Relaxed structures: In0.25Ga0.75As0.25Sb0.75/In0.25Al0.3125Ga0.4375As0.25Sb0.75 on InAs(001)

Each layer is strained to the substrate's lattice, and an alloy is one quasirandom cell.

Bulk In0.25Al0.3125Ga0.4375As0.25Sb0.75, strained in its (001) plane (5 Al, 4 As, 7 Ga, 4 In and 12 Sb atoms), relaxed in r2SCAN+rVV10:
32
Lattice="8.6069 0 0 0 8.6069 0 0 0 12.2741" pbc="T T T"
Ga 4.297 4.301 0.575
In 4.302 8.6 0.553
Ga 0.008 0.01 0.741
Ga 0.02 4.299 0.765
Sb 6.41 4.361 2.143
Sb 2.21 4.293 2.219
Sb 2.122 0.041 2.349
Sb 6.494 8.547 2.263
Al 2.152 6.409 3.812
Al 6.452 6.409 3.786
Ga 2.239 2.236 3.887
In 6.362 2.197 3.867
Sb 4.318 6.351 5.332
Sb 0.07 2.253 5.422
As 4.222 2.278 5.389
Sb 8.587 6.326 5.361
In 4.287 0.091 6.835
Al 4.379 4.214 6.93
In 0.015 8.583 6.997
Ga 8.509 4.296 7.06
As 6.405 4.278 8.446
Sb 2.169 4.3 8.455
Sb 6.391 0.012 8.631
Sb 2.217 0.011 8.664
Ga 6.375 2.288 9.988
Al 6.353 6.298 9.967
Ga 2.233 2.222 10.072
Al 2.267 6.394 10.07
As 4.32 2.276 11.414
As 4.325 6.319 11.406
Sb 8.594 2.186 11.499
Sb 8.606 6.426 11.486

A superlattice of the two layers (7 Al, 13 As, 28 Ga, 13 In and 35 Sb atoms), relaxed in r2SCAN:
96
Lattice="8.6069 0 0 0 8.6069 0 0 0 36.7637" pbc="T T T"
In 4.37 0.071 0.758
Ga 4.202 4.258 0.765
Ga 0.11 4.34 0.934
In 8.486 8.58 0.919
Sb 6.399 4.272 2.3
As 2.219 4.396 2.288
Sb 2.189 8.503 2.43
As 6.366 0.024 2.478
Ga 6.324 6.502 3.785
Ga 6.353 2.096 3.866
In 2.254 2.266 3.86
Ga 2.284 6.329 3.862
Sb 8.577 6.426 5.231
As 4.339 6.423 5.286
As 4.401 2.148 5.385
Sb 8.519 2.149 5.375
Ga 4.363 4.313 6.68
Ga 4.34 8.563 6.688
Ga 8.555 4.332 6.817
Ga 8.587 8.549 6.815
Sb 2.182 4.371 8.203
Sb 2.188 8.512 8.236
Sb 6.427 4.313 8.322
Sb 6.435 8.591 8.36
Ga 2.173 6.434 9.842
In 2.16 2.146 9.873
Ga 6.437 2.191 9.879
Ga 6.439 6.415 9.87
Sb 4.311 6.381 11.391
Sb 8.603 6.395 11.376
Sb 4.388 2.24 11.512
Sb 8.515 2.225 11.503
Ga 0.059 4.355 13.052
Ga 4.252 4.357 13.062
In 4.434 8.573 13.083
In 8.457 8.571 13.132
As 2.162 4.401 14.433
Sb 6.456 4.336 14.575
Sb 2.169 8.519 14.644
As 6.412 8.588 14.805
In 2.218 2.305 16.048
Ga 2.222 6.31 16.037
Ga 6.377 2.121 16.098
Ga 6.386 6.491 16.148
As 4.38 2.256 17.545
As 4.265 6.339 17.457
Sb 8.532 2.157 17.64
Sb 0.045 6.437 17.596
Ga 4.324 4.325 18.919
In 4.249 8.577 18.941
Ga 8.597 4.302 19.134
Ga 0.063 8.602 19.151
Sb 6.4 4.392 20.533
Sb 2.212 4.286 20.559
Sb 6.492 8.527 20.607
Sb 2.13 0.044 20.787
In 6.362 2.187 22.214
Al 2.155 6.384 22.19
Al 6.452 6.428 22.181
Ga 2.244 2.259 22.278
Sb 4.315 6.349 23.715
Sb 8.592 6.326 23.742
Sb 0.061 2.26 23.794
As 4.235 2.285 23.766
In 4.285 0.095 25.211
Al 4.383 4.216 25.313
Ga 8.503 4.298 25.441
In 0.019 8.587 25.372
Sb 2.17 4.305 26.835
As 6.403 4.284 26.826
Sb 2.218 0.014 27.042
Sb 6.393 0.015 27.006
Al 6.352 6.3 28.345
Ga 2.236 2.224 28.448
Ga 6.374 2.295 28.367
Al 2.268 6.401 28.453
As 4.322 2.28 29.793
As 4.329 6.322 29.791
Sb 8.594 2.191 29.869
Sb 8.601 6.426 29.868
Ga 4.286 4.302 31.236
In 4.336 8.606 31.209
Ga 8.594 0.017 31.383
Ga 0.037 4.296 31.42
Sb 6.415 4.35 32.779
Sb 2.122 0.045 32.942
Sb 2.208 4.292 32.904
Sb 6.505 8.573 32.963
Al 6.462 6.381 34.424
Al 2.147 6.46 34.438
Ga 2.239 2.184 34.528
In 6.36 2.245 34.577
Sb 4.314 6.376 35.944
Sb 8.596 6.357 35.995
Sb 0.103 2.256 36.105
As 4.185 2.259 36.063
